Relaxed point defects in Cd2OSe (I-42d)

Each is one defect in a periodic cell, named by the atoms that it adds and removes. Nearby atoms may have rearranged, and its site needn't be the most stable one. Unless it was free, the lattice is the bulk crystal's, which may come from another functional.

One interstitial Li atom (Cd48LiO24Se24, charge +1), relaxed in r2SCAN:
97
Lattice="-8.4121 -8.4121 -5.4826 8.4121 -8.4121 -5.4826 5.6081 -5.6081 10.9652" pbc="T T T"
Cd 1.033 -15.411 -9.603
O -0.001 -14.023 -8.235
Cd -1.385 -15.062 -6.86
Cd 1.422 -13.017 -6.876
O -2.779 -14.036 -5.469
O 2.815 -14.039 -5.492
Se -0.003 -11.255 -5.527
Se 5.619 -11.21 -5.46
O -2.813 -8.431 -5.477
O 8.393 -8.405 -5.469
O 2.81 -8.38 -5.436
Cd 1.824 -9.897 -4.174
Cd 3.873 -18.201 -4.135
Cd 1.777 -15.424 -4.116
Cd 3.853 -12.661 -4.113
Cd -1.748 -12.625 -4.1
Cd -3.798 -9.817 -4.084
Cd 7.37 -9.784 -4.075
Cd -1.801 -6.999 -4.128
Cd 3.704 -6.922 -4.016
Se -0.056 -8.549 -2.855
O 2.837 -16.813 -2.76
Se 5.69 -14.034 -2.784
Se -5.613 -8.428 -2.756
O -2.832 -5.626 -2.754
Se 0.023 -14.015 -2.732
O -2.821 -11.253 -2.737
O 2.827 -11.251 -2.75
O 8.395 -11.194 -2.709
Se 5.549 -8.37 -2.742
O 2.608 -5.516 -2.549
Cd 1.44 -17.838 -1.394
Cd 4.241 -15.78 -1.396
Cd -4.217 -12.268 -1.359
Cd 1.42 -12.234 -1.352
Cd 4.246 -10.238 -1.393
Cd 1.398 -7.065 -1.365
Cd -4.217 -6.676 -1.373
Cd -1.483 -4.578 -1.39
Li 1.406 -4.444 -1.378
Cd 7.026 -12.268 -1.335
Cd -1.42 -10.244 -1.349
Cd 9.815 -10.175 -1.343
Cd 4.282 -4.572 -1.343
O 0.186 -5.521 -0.182
O 0.023 -16.813 -0.026
O 5.611 -16.822 -0.002
Se 2.827 -14.023 -0.008
Se 8.44 -14.029 0.029
O -5.589 -11.201 0.002
O -0.008 -11.247 0.021
O 5.622 -11.237 0.013
Se -2.733 -8.383 -0.005
Se 8.399 -8.415 0.016
Se 2.784 -2.8 0.029
Se 2.862 -8.554 0.112
Cd -0.904 -6.937 1.282
Cd 4.583 -18.222 1.366
Cd 1.025 -15.404 1.356
Cd 6.646 -15.439 1.378
Cd -1.057 -12.636 1.388
Cd 4.591 -12.631 1.385
Cd 10.21 -12.593 1.386
Cd 0.993 -9.891 1.443
Cd 6.629 -9.831 1.388
Cd 4.612 -7.008 1.381
Cd 1.031 -4.208 1.494
Se 2.797 -16.818 2.733
O -0.011 -14.032 2.749
O 5.619 -14.037 2.748
O 0.002 -8.383 2.708
Se 8.433 -16.806 2.771
O 11.22 -14.005 2.767
Se 2.819 -11.256 2.781
Se -2.818 -11.217 2.758
Se 8.423 -11.213 2.753
O 5.611 -8.42 2.755
Se 2.808 -5.649 2.753
Cd -1.427 -15.014 4.12
Cd 4.208 -15.047 4.114
Cd 1.387 -13.01 4.129
Cd 7.031 -13.019 4.101
Cd -1.412 -9.405 4.08
Cd 4.205 -9.436 4.12
Cd 1.391 -7.409 4.128
Cd 7.021 -7.375 4.095
Cd 9.824 -15.011 4.153
Cd 12.584 -12.957 4.16
Se -0.02 -11.197 5.458
Se 5.6 -11.248 5.462
O 2.805 -8.424 5.497
Se 5.6 -5.629 5.489
Se 11.15 -11.21 5.552
Cd 7.372 -9.817 6.73
Cd 1.743 -9.818 6.849
Cd 3.781 -6.986 6.851
Se 5.608 -8.416 8.193
